Relaxed structures: Fddd BaAu2P4(011) on P63/mmc MoSe2(0001)

1 cell of BaAu2P4(011) on 8 of MoSe2(0001), with [100] along [11-20]; the film is strained by +1.6% and −2.8% in the plane and +0.2% along its normal. The learned potential PET-MAD placed the film on the substrate, for up to three pairs of terminations. DFT then relaxed up to 6 Å on each side of the interface, with the rest of the substrate held and the rest of the film rigid, and the same atoms of each slab alone.

The interface (24 Au, 12 Ba, 32 Mo, 48 P and 64 Se atoms), relaxed in r2SCAN+rVV10:
180
Lattice="6.6199 0 0 0 11.466 0 0 0 64" pbc="T T F"
Se 1.66 0.955 7.346
Se 4.97 0.955 7.346
Se 0.005 3.822 7.346
Se 3.315 3.822 7.346
Se 1.66 6.688 7.346
Se 4.97 6.688 7.346
Se 0.005 9.555 7.346
Se 3.315 9.555 7.346
Mo 0.003 1.91 9
Mo 3.313 1.91 9
Mo 1.658 4.777 9
Mo 4.968 4.777 9
Mo 0.003 7.643 9
Mo 3.313 7.643 9
Mo 1.658 10.51 9
Mo 4.968 10.51 9
Se 1.657 0.954 10.649
Se 4.967 0.954 10.649
Se 0.002 3.82 10.649
Se 3.312 3.82 10.649
Se 1.657 6.687 10.649
Se 4.967 6.687 10.649
Se 0.002 9.553 10.649
Se 3.312 9.553 10.649
Se 0 1.911 13.934
Se 3.31 1.911 13.934
Se 1.655 4.777 13.934
Se 4.965 4.777 13.934
Se 0 7.644 13.934
Se 3.31 7.644 13.934
Se 1.655 10.51 13.934
Se 4.965 10.51 13.934
Mo 1.655 0.956 15.593
Mo 4.965 0.956 15.593
Mo 0 3.822 15.593
Mo 3.31 3.822 15.593
Mo 1.655 6.688 15.593
Mo 4.965 6.688 15.593
Mo 0 9.555 15.593
Mo 3.31 9.555 15.593
Se 0 1.911 17.253
Se 3.31 1.911 17.253
Se 1.655 4.777 17.253
Se 4.965 4.777 17.253
Se 0 7.644 17.253
Se 3.31 7.644 17.253
Se 1.655 10.51 17.253
Se 4.965 10.51 17.253
Se 1.655 0.956 20.497
Se 4.965 0.956 20.497
Se 0 3.822 20.497
Se 3.31 3.822 20.497
Se 1.655 6.688 20.497
Se 4.965 6.688 20.497
Se 0 9.555 20.497
Se 3.31 9.555 20.497
Mo 0 1.911 22.156
Mo 3.31 1.911 22.156
Mo 1.655 4.777 22.156
Mo 4.965 4.777 22.156
Mo 0 7.644 22.156
Mo 3.31 7.644 22.156
Mo 1.655 10.51 22.156
Mo 4.965 10.51 22.156
Se 1.655 0.956 23.816
Se 4.965 0.956 23.816
Se 0 3.822 23.816
Se 3.31 3.822 23.816
Se 1.655 6.688 23.816
Se 4.965 6.688 23.816
Se 0 9.555 23.816
Se 3.31 9.555 23.816
Se 3.31 1.906 27.024
Se 6.608 1.901 27.024
Se 1.641 4.764 27.037
Se 4.946 4.757 27.024
Se 3.285 7.64 27.021
Se 6.606 7.636 27.023
Se 1.649 10.49 27.025
Se 4.954 10.498 27.039
Mo 1.659 0.941 28.662
Mo 4.953 0.944 28.689
Mo 3.297 3.807 28.696
Mo 6.603 3.815 28.69
Mo 1.643 6.676 28.685
Mo 4.935 6.675 28.66
Mo 3.297 9.54 28.696
Mo 6.612 9.548 28.691
Se 0.011 1.886 30.302
Se 4.943 4.77 30.34
Se 3.294 7.631 30.349
Se 6.586 7.617 30.3
Se 1.65 10.501 30.343
Se 3.3 1.899 30.352
Se 1.636 4.768 30.364
Se 4.958 10.499 30.365
Au 0.512 1.95 33.237
P 5.266 3.421 33.158
Au 5.943 7.694 33.248
P 1.191 9.162 33.151
P 2.584 1.087 34.013
P 3.869 6.824 34.014
P 3.576 3.043 34.447
Ba 1.012 5.176 34.539
P 2.873 8.78 34.451
Ba 5.442 10.906 34.537
Au 5.569 2.646 35.747
Au 0.885 8.379 35.751
P 1.932 0.593 36.067
P 4.522 6.324 36.067
P 1.023 2.474 36.891
P 5.428 8.206 36.891
Au 4.022 0.517 37.229
Au 2.434 6.248 37.231
P 0.371 5.598 38.255
P 6.083 11.328 38.253
Ba 4.077 3.684 38.564
Ba 2.378 9.421 38.559
P 0.368 1.77 38.867
P 6.085 7.506 38.867
Au 2.401 1.156 39.912
Au 4.054 6.889 39.913
P 1.138 4.831 40.164
P 5.316 10.568 40.165
P 4.444 0.914 41.088
P 2.011 6.644 41.085
Au 5.71 4.588 41.336
Au 0.745 10.324 41.339
P 3.681 3.969 42.383
P 2.773 9.699 42.381
Ba 0.767 2.056 42.692
Ba 5.688 7.792 42.687
P 3.678 0.141 42.995
P 2.775 5.877 42.995
Au 0.744 5.261 44.04
Au 5.711 10.994 44.039
P 4.448 3.203 44.292
P 2.006 8.94 44.293
P 5.321 5.016 45.213
P 1.134 10.751 45.215
Au 2.4 2.96 45.464
Au 4.055 8.696 45.466
P 0.371 2.341 46.51
P 6.083 8.071 46.509
Ba 4.077 0.427 46.82
Ba 2.378 6.164 46.815
P 6.085 4.249 47.123
P 0.368 9.979 47.123
Au 4.054 3.633 48.168
Au 2.401 9.365 48.167
P 1.138 1.574 48.42
P 5.316 7.311 48.42
P 2.011 3.387 49.34
P 4.444 9.123 49.343
Au 5.71 1.332 49.592
Au 0.745 7.067 49.594
P 3.681 0.712 50.638
P 2.773 6.442 50.636
Ba 5.688 4.535 50.942
Ba 0.767 10.265 50.947
P 2.775 2.62 51.251
P 3.678 8.35 51.25
Au 0.722 1.982 52.285
Au 5.725 7.709 52.29
P 2.111 5.728 52.597
P 4.348 11.457 52.597
P 5.26 1.84 53.435
P 1.195 7.58 53.43
Au 4.148 5.531 53.779
Au 2.298 11.271 53.761
Ba 2.084 3.014 55.102
P 6.071 5.17 55.123
Ba 4.36 8.768 55.102
P 0.405 10.905 55.139
P 5.87 1.325 55.477
P 0.574 7.074 55.47
Au 3.802 0.466 56.293
Au 2.641 6.214 56.287
P 4.515 4.867 56.614
P 1.917 10.62 56.679

The strained slab of Fddd BaAu2P4(011) alone (24 Au, 12 Ba and 48 P atoms), relaxed in r2SCAN+rVV10:
84
Lattice="6.6199 0 0 0 11.466 0 0 0 38.4" pbc="T T F"
P 5.274 3.262 7.331
P 1.167 8.998 7.35
Au 0.509 1.871 7.66
Au 5.937 7.595 7.658
P 2.594 1.048 8.44
P 3.852 6.775 8.44
P 3.695 2.98 8.785
P 2.762 8.711 8.785
Ba 0.997 5.084 8.918
Ba 5.448 10.824 8.915
Au 5.59 2.593 10.17
Au 0.858 8.327 10.164
P 1.95 0.53 10.482
P 4.499 6.26 10.483
P 1.038 2.396 11.322
P 5.413 8.128 11.319
Au 4.03 0.43 11.645
Au 2.42 6.164 11.645
P 0.369 5.508 12.677
P 6.081 11.239 12.675
Ba 4.075 3.595 12.986
Ba 2.376 9.332 12.981
P 0.366 1.68 13.289
P 6.083 7.417 13.289
Au 2.399 1.067 14.333
Au 4.052 6.8 14.334
P 1.136 4.742 14.586
P 5.315 10.479 14.586
P 4.442 0.824 15.509
P 2.009 6.555 15.507
Au 5.708 4.499 15.758
Au 0.743 10.235 15.76
P 3.679 3.88 16.804
P 2.771 9.61 16.802
Ba 0.765 1.967 17.114
Ba 5.686 7.703 17.108
P 3.676 0.052 17.416
P 2.773 5.788 17.417
Au 0.742 5.172 18.462
Au 5.709 10.905 18.461
P 4.446 3.114 18.714
P 2.005 8.851 18.714
P 5.319 4.927 19.634
P 1.132 10.662 19.637
Au 2.398 2.871 19.886
Au 4.053 8.607 19.888
P 0.369 2.252 20.932
P 6.081 7.982 20.93
Ba 4.075 0.338 21.241
Ba 2.376 6.075 21.236
P 6.083 4.16 21.544
P 0.366 9.89 21.544
Au 4.052 3.543 22.59
Au 2.399 9.276 22.588
P 1.136 1.485 22.841
P 5.315 7.222 22.842
P 2.009 3.298 23.762
P 4.442 9.034 23.765
Au 5.708 1.242 24.013
Au 0.743 6.978 24.016
P 3.679 0.623 25.06
P 2.771 6.353 25.058
Ba 5.686 4.446 25.364
Ba 0.765 10.176 25.369
P 2.773 2.531 25.672
P 3.676 8.261 25.672
Au 0.721 1.893 26.707
Au 5.723 7.62 26.712
P 2.109 5.639 27.018
P 4.346 11.368 27.018
P 5.258 1.751 27.857
P 1.193 7.491 27.852
Au 4.146 5.442 28.201
Au 2.296 11.182 28.183
Ba 2.082 2.924 29.523
P 6.069 5.081 29.545
Ba 4.358 8.679 29.523
P 0.403 10.816 29.561
P 5.868 1.236 29.898
P 0.573 6.985 29.891
Au 3.8 0.377 30.715
Au 2.639 6.125 30.708
P 4.513 4.778 31.035
P 1.916 10.531 31.101
